Relaxed point defects in Si17Mn8Ca7O48 (P1)

Each is one defect in a periodic cell, named by the atoms that it adds and removes. Nearby atoms may have rearranged, and its site needn't be the most stable one. Unless it was free, the lattice is the bulk crystal's, which may come from another functional.

One Si vacancy (Ca7Mn8O48Si16, net moment 0.3 μB), relaxed in r2SCAN+U:
79
Lattice="9.9298 -0.0403 -0.0394 -1.4009 10.4425 -0.0269 -4.1719 15.4036 8.944" pbc="T T T"
O 3.418 0.092 -0.014
O 7.655 5.159 0.017
O 5.038 10.172 0.015
Ca -0.976 7.334 0.128
O 2.437 8.039 0.263
O 3.053 2.664 0.397
O -0.491 11.251 0.479
Mn 3.911 6.559 0.669
Si 1.054 11.672 0.712
Si 5.356 11.676 0.731
O 5.238 4.782 1.119
O 6.901 11.649 1.208
Si 6.806 5.013 1.423
Si 1.08 5.12 1.547
Mn 8.171 10.175 1.533
O 2.65 5.455 1.863
O -0.421 8.817 1.929
Ca 3.201 9.475 1.954
O 0.701 3.701 2.122
O 4.401 11.724 2.104
O 0.124 6.328 2.237
O 7.026 6.518 2.183
O 4.589 7.598 2.418
O 1.374 11.493 2.37
O 6.103 14.453 2.425
Ca 2.395 13.874 2.453
O 6.841 9.166 2.558
Mn -2.312 13.067 2.745
Si 6.136 7.741 2.852
Si 0.291 7.814 2.982
O 1.841 8.1 3.311
O -1.104 11.252 3.381
Mn 1.806 16.771 3.714
Si 0.439 11.476 3.754
Si 4.628 11.562 3.769
O 3.989 10.127 4.055
O 6.173 11.778 4.158
O 3.229 15.251 4.169
Ca 6.766 15.823 4.222
O -0.579 7.731 4.39
O 3.677 12.746 4.461
O 0.671 12.975 4.482
O 4.905 18.022 4.483
O -1.816 13.991 4.742
Ca 7.438 9.884 4.774
O 1.074 10.459 4.813
O 0.382 15.629 4.799
Mn 2.521 9.044 5.14
Si -0.27 14.212 5.12
Si 3.897 14.244 5.211
O 2.393 17.881 5.439
O 5.441 14.463 5.582
Si 3.959 17.983 5.885
Mn 6.786 12.769 5.955
Si -1.753 18.022 6.045
O -2.455 16.626 6.362
O -0.191 18.171 6.418
O -1.649 11.328 6.463
Ca 1.795 11.87 6.494
O 4.228 19.488 6.524
O 2.971 14.126 6.613
O -2.619 19.28 6.663
O -0.035 14.058 6.79
O 4.341 16.771 6.818
Ca 1.299 16.321 6.863
O 1.752 20.419 6.923
O 3.928 22.076 6.966
Si 3.314 20.635 7.3
Mn 5.95 15.651 7.431
Si -2.455 20.72 7.485
O -2.522 13.801 7.788
O -0.892 20.923 7.881
Si -2.376 24.451 8.144
Si 1.805 24.394 8.248
Mn 0.433 19.126 8.268
O 1.153 22.963 8.557
O 3.345 24.588 8.643
O 1.987 17.673 8.651
O -3.365 20.757 8.872
